Relaxed structures from a DFT study of SiH2(NHtBu)2 adsorbed on TiN(111), with a full layer of NH in the places of the next N

They can include metastable forms and reference structures, such as a clean host or a free molecule. Learned potentials proposed many of the starting structures, and made any amorphous part.

A slab (C8H41N78O19SiTi76), relaxed in r2SCAN+rVV10 with the first 76 atoms held:
223
Lattice="13.0203 0 0 -6.5102 11.2759 0 0 0 34" pbc="T T F"
O 1.713 0.198 5
O 6.853 0.791 5
O 11.992 1.385 5
O 4.112 1.978 5
O 9.251 2.572 5
O 1.371 3.165 5
O 6.51 3.759 5
O -1.371 4.352 5
O 3.769 4.946 5
O 8.909 5.539 5
O 1.028 6.133 5
O 6.168 6.726 5
O -1.713 7.319 5
O 3.426 7.913 5
O -4.454 8.506 5
O 0.685 9.1 5
O 5.825 9.693 5
O -2.056 10.287 5
O 3.084 10.88 5
Ti 3.426 0.396 5.95
Ti 8.566 0.989 5.95
Ti 0.685 1.583 5.95
Ti 5.825 2.176 5.95
Ti 10.964 2.769 5.95
Ti 3.084 3.363 5.95
Ti 8.223 3.957 5.95
Ti 0.343 4.55 5.95
Ti 5.482 5.143 5.95
Ti -2.398 5.737 5.95
Ti 2.741 6.33 5.95
Ti 7.881 6.924 5.95
Ti 0 7.517 5.95
Ti 5.14 8.111 5.95
Ti -2.741 8.704 5.95
Ti 2.398 9.298 5.95
Ti -5.482 9.891 5.95
Ti -0.343 10.485 5.95
Ti 4.797 11.078 5.95
N 0 0 7.17
N 5.14 0.594 7.17
N 10.279 1.187 7.17
N 2.398 1.78 7.17
N 7.538 2.374 7.17
N -0.343 2.967 7.17
N 4.797 3.561 7.17
N 9.937 4.154 7.17
N 2.056 4.748 7.17
N 7.195 5.341 7.17
N -0.685 5.935 7.17
N 4.454 6.528 7.17
N -3.426 7.122 7.17
N 1.713 7.715 7.17
N 6.853 8.309 7.17
N -1.028 8.902 7.17
N 4.112 9.495 7.17
N -3.769 10.089 7.17
N 1.371 10.682 7.17
Ti 1.713 0.198 8.389
Ti 6.853 0.791 8.389
Ti 11.992 1.385 8.389
Ti 4.112 1.978 8.389
Ti 9.251 2.572 8.389
Ti 1.371 3.165 8.389
Ti 6.51 3.759 8.389
Ti -1.371 4.352 8.389
Ti 3.769 4.946 8.389
Ti 8.909 5.539 8.389
Ti 1.028 6.133 8.389
Ti 6.168 6.726 8.389
Ti -1.713 7.319 8.389
Ti 3.426 7.913 8.389
Ti -4.454 8.506 8.389
Ti 0.685 9.1 8.389
Ti 5.825 9.693 8.389
Ti -2.056 10.287 8.389
Ti 3.084 10.88 8.389
N 3.427 0.396 9.608
N 8.568 0.989 9.611
N 0.685 1.583 9.61
N 5.826 2.176 9.609
N 10.965 2.769 9.611
N 3.085 3.363 9.609
N 8.225 3.957 9.61
N 0.343 4.55 9.61
N 5.483 5.144 9.608
N -2.398 5.736 9.609
N 2.742 6.331 9.609
N 7.881 6.923 9.608
N 0.002 7.518 9.609
N 5.14 8.111 9.61
N -2.74 8.704 9.608
N 2.4 9.298 9.611
N -5.481 9.892 9.608
N -0.341 10.484 9.61
N 4.797 11.079 9.611
Ti 0.004 0 10.829
Ti 5.142 0.594 10.828
Ti 10.282 1.189 10.84
Ti 2.403 1.781 10.83
Ti 7.54 2.376 10.83
Ti -0.341 2.967 10.836
Ti 4.798 3.562 10.831
Ti 9.938 4.153 10.835
Ti 2.059 4.747 10.826
Ti 7.196 5.344 10.829
Ti -0.684 5.934 10.828
Ti 4.457 6.528 10.831
Ti -3.425 7.123 10.828
Ti 1.716 7.715 10.836
Ti 6.856 8.309 10.828
Ti -1.028 8.9 10.831
Ti 4.113 9.494 10.834
Ti -3.766 10.091 10.829
Ti 1.373 10.679 10.835
N 1.715 0.198 12.049
N 6.853 0.791 12.047
N 4.111 1.977 12.049
N 1.374 3.166 12.048
N 6.511 3.759 12.048
N 3.769 4.944 12.049
N 8.908 5.54 12.047
N 1.029 6.132 12.046
N 6.17 6.724 12.049
N -1.713 7.32 12.046
N -4.454 8.505 12.048
N 5.827 9.693 12.046
N -2.056 10.288 12.048
N 11.994 1.388 12.056
N 9.254 2.573 12.057
N -1.37 4.351 12.053
N 3.427 7.915 12.055
N 0.689 9.101 12.055
N 3.083 10.876 12.056
Ti 3.425 0.395 13.285
Ti 8.565 0.993 13.282
Ti 0.684 1.579 13.283
Ti 5.821 2.172 13.276
Ti 10.967 2.776 13.309
Ti 3.082 3.364 13.285
Ti 8.222 3.952 13.282
Ti 0.346 4.561 13.275
Ti 5.487 5.138 13.282
Ti -2.392 5.744 13.273
Ti 2.749 6.329 13.277
Ti 7.883 6.919 13.284
Ti 0 7.525 13.278
Ti 5.144 8.104 13.274
Ti -2.745 8.703 13.276
Ti 2.403 9.301 13.314
Ti -5.481 9.885 13.277
Ti -0.346 10.484 13.279
Ti 4.802 11.08 13.278
N 10.281 1.183 14.349
N 7.536 2.373 14.349
N -1.031 8.902 14.35
N 5.141 0.592 14.354
N 2.397 1.78 14.357
N -0.336 2.972 14.352
N 4.798 3.558 14.353
N 9.935 4.158 14.361
N 2.056 4.75 14.356
N 7.198 5.338 14.357
N -0.682 5.939 14.354
N 4.457 6.526 14.352
N -3.425 7.119 14.354
N 1.713 7.71 14.352
N 6.852 8.308 14.354
N 4.12 9.498 14.362
N -3.769 10.086 14.353
N 1.367 10.688 14.358
N -6.508 11.27 14.351
H 5.157 0.597 15.369
H 10.279 1.137 15.363
H 2.405 1.774 15.371
H 7.461 2.353 15.361
H -0.241 3.016 15.36
H 4.808 3.548 15.367
H 9.897 4.298 15.364
H 2.065 4.749 15.37
H 7.195 5.333 15.372
H -0.68 5.953 15.368
H 4.473 6.508 15.367
H -3.42 7.127 15.369
H 1.683 7.61 15.359
H 6.864 8.3 15.369
H -1.076 8.9 15.363
H 4.268 9.465 15.365
H -3.765 10.084 15.367
H 1.296 10.729 15.369
H -6.474 11.236 15.364
H 12.04 1.496 16.492
H 9.504 2.575 16.627
H 0.7 8.961 16.612
H 3.151 8.195 16.689
H 2.964 10.485 16.745
H -1.59 3.958 16.779
H 7.277 1.263 17.067
N 9.601 2.13 17.532
C 11.968 1.384 17.576
C 0.704 8.984 17.704
N 2.574 10.612 17.675
H 11.683 0.352 17.795
C 3.097 8.248 17.781
Si 8.453 0.922 17.925
C -1.675 3.792 17.858
H -0.065 1.573 18.008
H -0.017 9.74 18.028
C 10.922 2.352 18.147
H 0.364 8.011 18.073
H 2.795 7.266 18.153
H 4.096 8.471 18.163
C 2.107 9.325 18.224
H -0.702 4.006 18.306
H -2.408 4.495 18.26
H 8.009 0.986 19.337
C 10.812 2.141 19.654
C 2.091 9.39 19.75
H 10.521 1.113 19.886
H -1.244 2.327 20.13
H 10.07 2.814 20.087
H 3.078 9.662 20.129
H 1.37 10.121 20.115
H 1.818 8.415 20.161

A slab (C8H41N78O19SiTi76), relaxed in r2SCAN+rVV10 with the first 76 atoms held:
223
Lattice="13.0203 0 0 -6.5102 11.2759 0 0 0 34" pbc="T T F"
O 1.713 0.198 5
O 6.853 0.791 5
O 11.992 1.385 5
O 4.112 1.978 5
O 9.251 2.572 5
O 1.371 3.165 5
O 6.51 3.759 5
O -1.371 4.352 5
O 3.769 4.946 5
O 8.909 5.539 5
O 1.028 6.133 5
O 6.168 6.726 5
O -1.713 7.319 5
O 3.426 7.913 5
O -4.454 8.506 5
O 0.685 9.1 5
O 5.825 9.693 5
O -2.056 10.287 5
O 3.084 10.88 5
Ti 3.426 0.396 5.95
Ti 8.566 0.989 5.95
Ti 0.685 1.583 5.95
Ti 5.825 2.176 5.95
Ti 10.964 2.769 5.95
Ti 3.084 3.363 5.95
Ti 8.223 3.957 5.95
Ti 0.343 4.55 5.95
Ti 5.482 5.143 5.95
Ti -2.398 5.737 5.95
Ti 2.741 6.33 5.95
Ti 7.881 6.924 5.95
Ti 0 7.517 5.95
Ti 5.14 8.111 5.95
Ti -2.741 8.704 5.95
Ti 2.398 9.298 5.95
Ti -5.482 9.891 5.95
Ti -0.343 10.485 5.95
Ti 4.797 11.078 5.95
N 0 0 7.17
N 5.14 0.594 7.17
N 10.279 1.187 7.17
N 2.398 1.78 7.17
N 7.538 2.374 7.17
N -0.343 2.967 7.17
N 4.797 3.561 7.17
N 9.937 4.154 7.17
N 2.056 4.748 7.17
N 7.195 5.341 7.17
N -0.685 5.935 7.17
N 4.454 6.528 7.17
N -3.426 7.122 7.17
N 1.713 7.715 7.17
N 6.853 8.309 7.17
N -1.028 8.902 7.17
N 4.112 9.495 7.17
N -3.769 10.089 7.17
N 1.371 10.682 7.17
Ti 1.713 0.198 8.389
Ti 6.853 0.791 8.389
Ti 11.992 1.385 8.389
Ti 4.112 1.978 8.389
Ti 9.251 2.572 8.389
Ti 1.371 3.165 8.389
Ti 6.51 3.759 8.389
Ti -1.371 4.352 8.389
Ti 3.769 4.946 8.389
Ti 8.909 5.539 8.389
Ti 1.028 6.133 8.389
Ti 6.168 6.726 8.389
Ti -1.713 7.319 8.389
Ti 3.426 7.913 8.389
Ti -4.454 8.506 8.389
Ti 0.685 9.1 8.389
Ti 5.825 9.693 8.389
Ti -2.056 10.287 8.389
Ti 3.084 10.88 8.389
N 3.427 0.396 9.609
N 8.567 0.989 9.608
N 0.686 1.583 9.61
N 5.825 2.177 9.609
N 10.966 2.771 9.61
N 3.084 3.363 9.61
N 8.224 3.957 9.609
N 0.343 4.551 9.611
N 5.483 5.143 9.609
N -2.397 5.737 9.611
N 2.741 6.33 9.61
N 7.882 6.924 9.609
N 0 7.517 9.611
N 5.14 8.111 9.608
N -2.74 8.704 9.61
N 2.399 9.298 9.609
N -5.482 9.891 9.609
N -0.342 10.485 9.609
N 4.798 11.078 9.609
Ti 0.001 0 10.83
Ti 5.141 0.595 10.828
Ti 10.281 1.186 10.828
Ti 2.4 1.783 10.836
Ti 7.54 2.372 10.83
Ti -0.338 2.967 10.836
Ti 4.8 3.562 10.83
Ti 9.938 4.156 10.831
Ti 2.058 4.747 10.834
Ti 7.197 5.341 10.83
Ti -0.684 5.936 10.839
Ti 4.46 6.529 10.829
Ti -3.424 7.121 10.835
Ti 1.715 7.717 10.828
Ti 6.855 8.31 10.828
Ti -1.028 8.903 10.834
Ti 4.113 9.495 10.831
Ti -3.769 10.089 10.829
Ti 1.373 10.683 10.831
N 1.713 0.196 12.049
N 6.854 0.793 12.049
N 11.994 1.383 12.049
N 4.114 1.979 12.049
N 9.251 2.571 12.047
N 6.51 3.759 12.049
N 3.771 4.944 12.049
N 6.166 6.726 12.049
N 3.428 7.915 12.047
N -4.454 8.507 12.048
N 0.688 9.099 12.049
N 5.826 9.693 12.049
N -2.056 10.286 12.047
N 3.085 10.882 12.05
N 1.372 3.165 12.059
N -1.369 4.354 12.054
N 8.911 5.538 12.051
N 1.028 6.133 12.051
N -1.713 7.318 12.059
Ti 3.434 0.387 13.273
Ti 8.569 0.994 13.286
Ti 0.689 1.579 13.289
Ti 5.824 2.177 13.283
Ti 10.964 2.772 13.272
Ti 3.084 3.36 13.289
Ti 8.22 3.96 13.28
Ti 0.349 4.543 13.297
Ti 5.478 5.144 13.285
Ti -2.398 5.736 13.303
Ti 2.742 6.337 13.268
Ti 7.873 6.922 13.269
Ti 0.003 7.52 13.289
Ti 5.14 8.113 13.284
Ti -2.738 8.701 13.287
Ti 2.4 9.302 13.281
Ti -5.479 9.889 13.282
Ti -0.337 10.49 13.274
Ti 4.797 11.082 13.282
N 2.405 1.772 14.348
N -1.024 8.908 14.349
N 5.141 0.591 14.353
N 10.281 1.191 14.354
N 7.54 2.376 14.354
N -0.346 2.963 14.353
N 4.795 3.561 14.36
N 9.933 4.155 14.352
N 2.058 4.752 14.358
N 7.193 5.342 14.351
N -0.678 5.931 14.357
N 4.451 6.529 14.353
N -3.43 7.12 14.358
N 1.717 7.716 14.353
N 6.855 8.307 14.354
N 4.113 9.497 14.354
N -3.766 10.086 14.357
N 1.371 10.684 14.353
N -6.509 11.274 14.356
H 5.146 0.59 15.367
H 10.293 1.207 15.369
H 2.458 1.709 15.358
H 7.548 2.377 15.369
H -0.403 2.914 15.365
H 4.821 3.561 15.375
H 9.917 4.063 15.363
H 2.16 4.845 15.363
H 7.205 5.338 15.366
H -0.642 5.928 15.371
H 4.458 6.533 15.368
H -3.561 7.156 15.363
H 1.756 7.717 15.367
H 6.853 8.303 15.369
H -1.017 8.985 15.359
H 4.114 9.499 15.368
H -3.775 10.099 15.372
H 1.375 10.683 15.367
H 6.492 11.236 15.369
H -2.291 5.927 16.647
H -0.092 7.615 16.577
H 0.83 1.503 16.681
H 2.704 3.253 16.719
H 0.635 4.25 16.778
H -2.534 8.288 16.808
H 10.788 3.338 17.052
N -1.865 5.784 17.554
N 0.322 3.968 17.702
C -0.055 7.481 17.66
C 0.814 1.538 17.773
C 2.635 3.257 17.811
Si -1.374 4.188 17.931
H 0.698 6.723 17.885
C -2.465 8.116 17.887
H -0.199 1.291 18.104
H 0.254 8.428 18.113
H 1.493 0.77 18.155
H 3.342 2.518 18.197
H 2.935 4.244 18.171
C -1.425 7.037 18.192
C 1.211 2.936 18.266
H -3.448 7.816 18.254
H -2.189 9.062 18.359
H -1.663 3.812 19.335
C -1.333 6.823 19.701
C 1.154 2.982 19.792
H -0.586 6.063 19.944
H -2.295 6.501 20.106
H 1.863 2.267 20.214
H 0.161 2.729 20.164
H 1.411 3.981 20.151
H -1.036 7.75 20.194

A slab (C8H41N78O19SiTi76), relaxed in r2SCAN+rVV10 with the first 76 atoms held:
223
Lattice="13.0203 0 0 -6.5102 11.2759 0 0 0 34" pbc="T T F"
O 1.713 0.198 5
O 6.853 0.791 5
O 11.992 1.385 5
O 4.112 1.978 5
O 9.251 2.572 5
O 1.371 3.165 5
O 6.51 3.759 5
O -1.371 4.352 5
O 3.769 4.946 5
O 8.909 5.539 5
O 1.028 6.133 5
O 6.168 6.726 5
O -1.713 7.319 5
O 3.426 7.913 5
O -4.454 8.506 5
O 0.685 9.1 5
O 5.825 9.693 5
O -2.056 10.287 5
O 3.084 10.88 5
Ti 3.426 0.396 5.95
Ti 8.566 0.989 5.95
Ti 0.685 1.583 5.95
Ti 5.825 2.176 5.95
Ti 10.964 2.769 5.95
Ti 3.084 3.363 5.95
Ti 8.223 3.957 5.95
Ti 0.343 4.55 5.95
Ti 5.482 5.143 5.95
Ti -2.398 5.737 5.95
Ti 2.741 6.33 5.95
Ti 7.881 6.924 5.95
Ti 0 7.517 5.95
Ti 5.14 8.111 5.95
Ti -2.741 8.704 5.95
Ti 2.398 9.298 5.95
Ti -5.482 9.891 5.95
Ti -0.343 10.485 5.95
Ti 4.797 11.078 5.95
N 0 0 7.17
N 5.14 0.594 7.17
N 10.279 1.187 7.17
N 2.398 1.78 7.17
N 7.538 2.374 7.17
N -0.343 2.967 7.17
N 4.797 3.561 7.17
N 9.937 4.154 7.17
N 2.056 4.748 7.17
N 7.195 5.341 7.17
N -0.685 5.935 7.17
N 4.454 6.528 7.17
N -3.426 7.122 7.17
N 1.713 7.715 7.17
N 6.853 8.309 7.17
N -1.028 8.902 7.17
N 4.112 9.495 7.17
N -3.769 10.089 7.17
N 1.371 10.682 7.17
Ti 1.713 0.198 8.389
Ti 6.853 0.791 8.389
Ti 11.992 1.385 8.389
Ti 4.112 1.978 8.389
Ti 9.251 2.572 8.389
Ti 1.371 3.165 8.389
Ti 6.51 3.759 8.389
Ti -1.371 4.352 8.389
Ti 3.769 4.946 8.389
Ti 8.909 5.539 8.389
Ti 1.028 6.133 8.389
Ti 6.168 6.726 8.389
Ti -1.713 7.319 8.389
Ti 3.426 7.913 8.389
Ti -4.454 8.506 8.389
Ti 0.685 9.1 8.389
Ti 5.825 9.693 8.389
Ti -2.056 10.287 8.389
Ti 3.084 10.88 8.389
N 3.426 0.397 9.608
N 8.567 0.989 9.609
N 0.685 1.583 9.61
N 5.826 2.177 9.608
N 10.966 2.769 9.61
N 3.084 3.364 9.609
N 8.223 3.958 9.61
N 0.343 4.549 9.609
N 5.484 5.145 9.61
N -2.399 5.737 9.61
N 2.742 6.331 9.609
N 7.881 6.924 9.611
N 0.001 7.517 9.609
N 5.141 8.111 9.611
N -2.741 8.703 9.609
N 2.399 9.298 9.609
N -5.483 9.891 9.61
N -0.342 10.485 9.607
N 4.798 11.079 9.61
Ti -0.001 0.004 10.833
Ti 5.144 0.594 10.827
Ti 10.279 1.187 10.834
Ti 2.399 1.781 10.829
Ti 7.538 2.375 10.827
Ti -0.342 2.968 10.837
Ti 4.798 3.56 10.828
Ti 9.938 4.154 10.831
Ti 2.059 4.749 10.83
Ti 7.198 5.344 10.839
Ti -0.681 5.935 10.827
Ti 4.455 6.529 10.832
Ti -3.427 7.123 10.837
Ti 1.716 7.715 10.833
Ti 6.856 8.306 10.837
Ti -1.024 8.903 10.826
Ti 4.111 9.497 10.828
Ti -3.766 10.088 10.827
Ti 1.371 10.682 10.828
N 1.712 0.202 12.046
N 6.851 0.792 12.047
N 4.113 1.981 12.046
N 9.251 2.573 12.047
N 6.509 3.757 12.048
N -1.371 4.352 12.048
N 3.768 4.946 12.049
N 1.027 6.133 12.049
N -1.71 7.32 12.045
N 3.426 7.915 12.05
N 0.685 9.101 12.05
N 5.822 9.696 12.048
N -2.052 10.286 12.042
N 3.086 10.877 12.05
N 11.994 1.383 12.059
N 1.371 3.163 12.052
N 8.906 5.542 12.057
N 6.172 6.727 12.059
N -4.455 8.503 12.057
Ti 3.429 0.402 13.263
Ti 8.559 0.988 13.268
Ti 0.686 1.58 13.303
Ti 5.824 2.179 13.284
Ti 10.967 2.764 13.285
Ti 3.081 3.366 13.282
Ti 8.229 3.952 13.279
Ti 0.343 4.555 13.276
Ti 5.478 5.146 13.279
Ti -2.397 5.728 13.273
Ti 2.735 6.332 13.28
Ti 7.883 6.925 13.323
Ti -0.005 7.519 13.284
Ti 5.136 8.109 13.278
Ti -2.742 8.71 13.274
Ti 2.399 9.301 13.283
Ti -5.472 9.894 13.272
Ti -0.346 10.485 13.282
Ti 4.805 11.079 13.299
N 10.269 1.186 14.343
N -3.766 10.091 14.337
N 5.136 0.593 14.351
N 2.403 1.779 14.355
N 7.538 2.373 14.353
N -0.342 2.972 14.356
N 4.797 3.562 14.356
N 9.938 4.151 14.356
N 2.054 4.75 14.354
N 7.193 5.334 14.357
N -0.689 5.935 14.355
N 4.45 6.528 14.352
N -3.418 7.124 14.36
N 1.712 7.716 14.353
N 6.848 8.317 14.355
N -1.033 8.902 14.356
N 4.114 9.495 14.362
N 1.37 10.684 14.352
N -6.504 11.271 14.36
H -3.692 10.186 15.345
H 5.126 0.587 15.366
H 10.178 1.183 15.351
H 2.464 1.748 15.368
H 7.539 2.36 15.368
H -0.331 3.025 15.369
H 4.792 3.557 15.371
H 9.955 4.139 15.371
H 2.057 4.743 15.368
H 7.154 5.235 15.365
H -0.676 5.931 15.37
H 4.416 6.52 15.366
H -3.227 7.104 15.355
H 1.71 7.715 15.368
H 6.764 8.433 15.358
H -1.035 8.911 15.371
H 4.105 9.491 15.377
H 1.361 10.687 15.366
H -6.436 11.191 15.374
H 11.801 1.318 16.476
H -4.536 8.288 16.451
H 8.704 5.89 16.627
H 6.326 6.818 16.587
H 1.107 1.892 17.092
H -3.74 10.812 17.155
N -4.67 8.426 17.449
C 11.537 1.192 17.527
H 10.744 0.439 17.593
C 8.72 6.033 17.71
C 6.386 6.928 17.672
H 5.977 10.072 17.679
N 6.727 10.747 17.767
H 11.139 2.135 17.91
H -3.268 6.217 18.018
H 5.724 7.746 17.972
Si -4.722 10.052 17.975
C 0.848 1.791 18.148
H 6.013 6.008 18.131
C 7.831 7.215 18.108
H 8.373 5.11 18.18
C -0.257 0.75 18.321
H 0.515 2.762 18.52
H 1.75 1.516 18.703
H -4.256 10.158 19.387
C 7.874 7.396 19.622
C 12.403 0.607 19.804
H 7.238 8.225 19.943
H 5.099 11.143 19.93
H -4.128 7.595 19.962
H 7.514 6.489 20.111
H 12.051 1.556 20.219
H 0.249 0.279 20.381

The free adsorbate (C8H22N2Si), relaxed in r2SCAN+rVV10:
33
C8H22N2Si
Si -1.2 0.665 -0.573
H -1.911 0.78 0.726
H -2.184 0.932 -1.662
C 1.526 3.635 -0.199
C 1.227 2.139 -0.105
C 1.041 1.744 1.359
C 2.389 1.341 -0.708
N -0.017 1.869 -0.837
H 2.45 3.88 0.327
H 1.645 3.938 -1.243
H 0.711 4.215 0.236
H 0.814 0.679 1.448
H 1.955 1.941 1.92
H 0.226 2.311 1.811
H 3.328 1.557 -0.192
H 2.514 1.592 -1.764
H 2.188 0.272 -0.629
H -0.092 2.396 -1.694
C -0.928 -2.03 1.573
C -1.054 -2.134 0.051
C -2.524 -2.339 -0.334
C -0.229 -3.318 -0.442
N -0.507 -0.912 -0.57
H 0.119 -1.921 1.857
H -1.477 -1.168 1.953
H -1.329 -2.925 2.054
H -3.135 -1.504 0.017
H -2.629 -2.404 -1.419
H -2.923 -3.255 0.109
H 0.825 -3.182 -0.188
H -0.314 -3.423 -1.527
H -0.574 -4.247 0.014
H 0.072 -1.123 -1.371

A slab (C8H41N78O19SiTi76), relaxed in rev-vdW-DF2 with the first 76 atoms held:
223
Lattice="13.0385 0 0 -6.5193 11.2917 0 0 0 34.0476" pbc="T T F"
O 1.715 0.198 5.007
O 6.863 0.792 5.007
O 12.009 1.387 5.007
O 4.118 1.981 5.007
O 9.264 2.576 5.007
O 1.373 3.169 5.007
O 6.519 3.764 5.007
O -1.373 4.358 5.007
O 3.774 4.953 5.007
O 8.921 5.547 5.007
O 1.029 6.142 5.007
O 6.177 6.735 5.007
O -1.715 7.329 5.007
O 3.431 7.924 5.007
O -4.46 8.518 5.007
O 0.686 9.113 5.007
O 5.833 9.707 5.007
O -2.059 10.301 5.007
O 3.088 10.895 5.007
Ti 3.431 0.397 5.958
Ti 8.578 0.99 5.958
Ti 0.686 1.585 5.958
Ti 5.833 2.179 5.958
Ti 10.979 2.773 5.958
Ti 3.088 3.368 5.958
Ti 8.234 3.962 5.958
Ti 0.344 4.556 5.958
Ti 5.49 5.15 5.958
Ti -2.401 5.745 5.958
Ti 2.745 6.339 5.958
Ti 7.892 6.934 5.958
Ti 0 7.527 5.958
Ti 5.147 8.122 5.958
Ti -2.745 8.716 5.958
Ti 2.401 9.311 5.958
Ti -5.49 9.905 5.958
Ti -0.344 10.5 5.958
Ti 4.804 11.094 5.958
N 0 0 7.18
N 5.147 0.595 7.18
N 10.293 1.189 7.18
N 2.401 1.782 7.18
N 7.549 2.377 7.18
N -0.344 2.971 7.18
N 4.804 3.566 7.18
N 9.951 4.16 7.18
N 2.059 4.755 7.18
N 7.205 5.348 7.18
N -0.686 5.943 7.18
N 4.46 6.537 7.18
N -3.431 7.132 7.18
N 1.715 7.726 7.18
N 6.863 8.321 7.18
N -1.029 8.915 7.18
N 4.118 9.508 7.18
N -3.774 10.103 7.18
N 1.373 10.697 7.18
Ti 1.715 0.198 8.401
Ti 6.863 0.792 8.401
Ti 12.009 1.387 8.401
Ti 4.118 1.981 8.401
Ti 9.264 2.576 8.401
Ti 1.373 3.169 8.401
Ti 6.519 3.764 8.401
Ti -1.373 4.358 8.401
Ti 3.774 4.953 8.401
Ti 8.921 5.547 8.401
Ti 1.029 6.142 8.401
Ti 6.177 6.735 8.401
Ti -1.715 7.329 8.401
Ti 3.431 7.924 8.401
Ti -4.46 8.518 8.401
Ti 0.686 9.113 8.401
Ti 5.833 9.707 8.401
Ti -2.059 10.301 8.401
Ti 3.088 10.895 8.401
N 3.431 0.396 9.622
N 8.579 0.99 9.624
N 0.686 1.586 9.623
N 5.834 2.179 9.622
N 10.98 2.773 9.624
N 3.089 3.368 9.622
N 8.236 3.962 9.623
N 0.344 4.556 9.623
N 5.491 5.151 9.622
N -2.402 5.744 9.623
N 2.746 6.34 9.623
N 7.892 6.933 9.622
N 0.002 7.529 9.622
N 5.147 8.122 9.623
N -2.744 8.717 9.621
N 2.403 9.311 9.624
N -5.489 9.905 9.622
N -0.342 10.499 9.623
N 4.803 11.094 9.624
Ti 0.003 0 10.846
Ti 5.148 0.594 10.844
Ti 2.405 1.783 10.846
Ti 7.549 2.379 10.847
Ti 4.804 3.567 10.847
Ti 2.061 4.754 10.844
Ti 7.206 5.351 10.846
Ti -0.686 5.943 10.845
Ti 4.463 6.537 10.848
Ti -3.431 7.133 10.845
Ti 6.865 8.32 10.845
Ti -1.03 8.913 10.847
Ti 4.118 9.508 10.85
Ti -3.772 10.105 10.846
Ti 10.296 1.191 10.855
Ti -0.342 2.972 10.851
Ti 9.952 4.16 10.851
Ti 1.718 7.726 10.851
Ti 1.375 10.695 10.851
N 1.716 0.199 12.065
N 6.862 0.792 12.063
N 12.011 1.389 12.071
N 4.116 1.98 12.065
N 9.266 2.577 12.073
N 1.375 3.17 12.065
N 6.52 3.764 12.064
N -1.372 4.357 12.068
N 3.774 4.951 12.066
N 8.92 5.547 12.064
N 1.03 6.141 12.063
N 6.178 6.734 12.065
N -1.715 7.33 12.063
N 3.431 7.926 12.07
N -4.461 8.517 12.064
N 0.69 9.113 12.07
N 5.835 9.706 12.063
N -2.059 10.302 12.064
N 3.088 10.892 12.072
Ti 3.43 0.395 13.3
Ti 8.577 0.993 13.299
Ti 0.685 1.582 13.298
Ti 5.829 2.175 13.29
Ti 10.982 2.78 13.32
Ti 3.086 3.368 13.3
Ti 8.234 3.957 13.299
Ti 0.346 4.566 13.292
Ti 5.494 5.144 13.297
Ti -2.396 5.752 13.288
Ti 2.752 6.338 13.293
Ti 7.894 6.929 13.299
Ti 0 7.535 13.294
Ti 5.151 8.115 13.29
Ti -2.748 8.716 13.292
Ti 2.407 9.314 13.324
Ti -5.489 9.899 13.293
Ti -0.346 10.499 13.294
Ti 4.808 11.096 13.295
N 5.148 0.593 14.38
N 10.295 1.185 14.377
N 2.4 1.782 14.383
N 7.547 2.376 14.375
N -0.338 2.976 14.378
N 4.805 3.563 14.379
N 9.95 4.163 14.385
N 2.058 4.756 14.382
N 7.208 5.346 14.384
N -0.683 5.947 14.38
N 4.463 6.535 14.379
N -3.429 7.129 14.38
N 1.715 7.722 14.377
N 6.861 8.319 14.38
N -1.032 8.915 14.376
N 4.124 9.511 14.386
N -3.775 10.101 14.379
N 1.369 10.702 14.383
N 6.521 11.287 14.378
H 5.159 0.599 15.405
H 10.295 1.157 15.4
H 2.407 1.777 15.407
H 7.471 2.352 15.396
H -0.259 3.01 15.397
H 4.813 3.554 15.403
H 9.923 4.291 15.4
H 2.067 4.755 15.406
H 7.203 5.342 15.408
H -0.68 5.963 15.404
H 4.48 6.516 15.402
H -3.426 7.137 15.405
H 1.69 7.642 15.396
H 6.873 8.312 15.405
H -1.069 8.915 15.399
H 4.254 9.477 15.401
H -3.772 10.098 15.403
H 1.306 10.728 15.404
H -6.487 11.256 15.4
H 12.09 1.489 16.626
H 9.522 2.601 16.737
H 3.153 8.179 16.805
H 0.676 8.916 16.761
H 2.959 10.478 16.835
H -1.579 3.968 16.887
H 7.295 1.288 17.129
N 9.627 2.128 17.636
C 12.002 1.384 17.718
N 2.559 10.615 17.769
H 11.713 0.346 17.941
C 3.117 8.252 17.904
C 0.704 8.955 17.861
Si 8.455 0.924 18.014
C -1.671 3.803 17.973
H -0.048 1.578 18.165
H -0.029 9.708 18.193
C 10.943 2.359 18.269
H 2.833 7.265 18.3
H 0.386 7.975 18.253
H 4.128 8.496 18.267
C 2.117 9.328 18.35
H -0.695 4.024 18.431
H -2.414 4.512 18.37
H 7.99 0.983 19.428
C 10.814 2.163 19.783
C 2.127 9.414 19.881
H 10.522 1.13 20.027
H 10.06 2.845 20.202
H 3.126 9.701 20.242
H -1.26 2.361 20.273
H 1.866 8.438 20.314
H 1.402 10.152 20.25
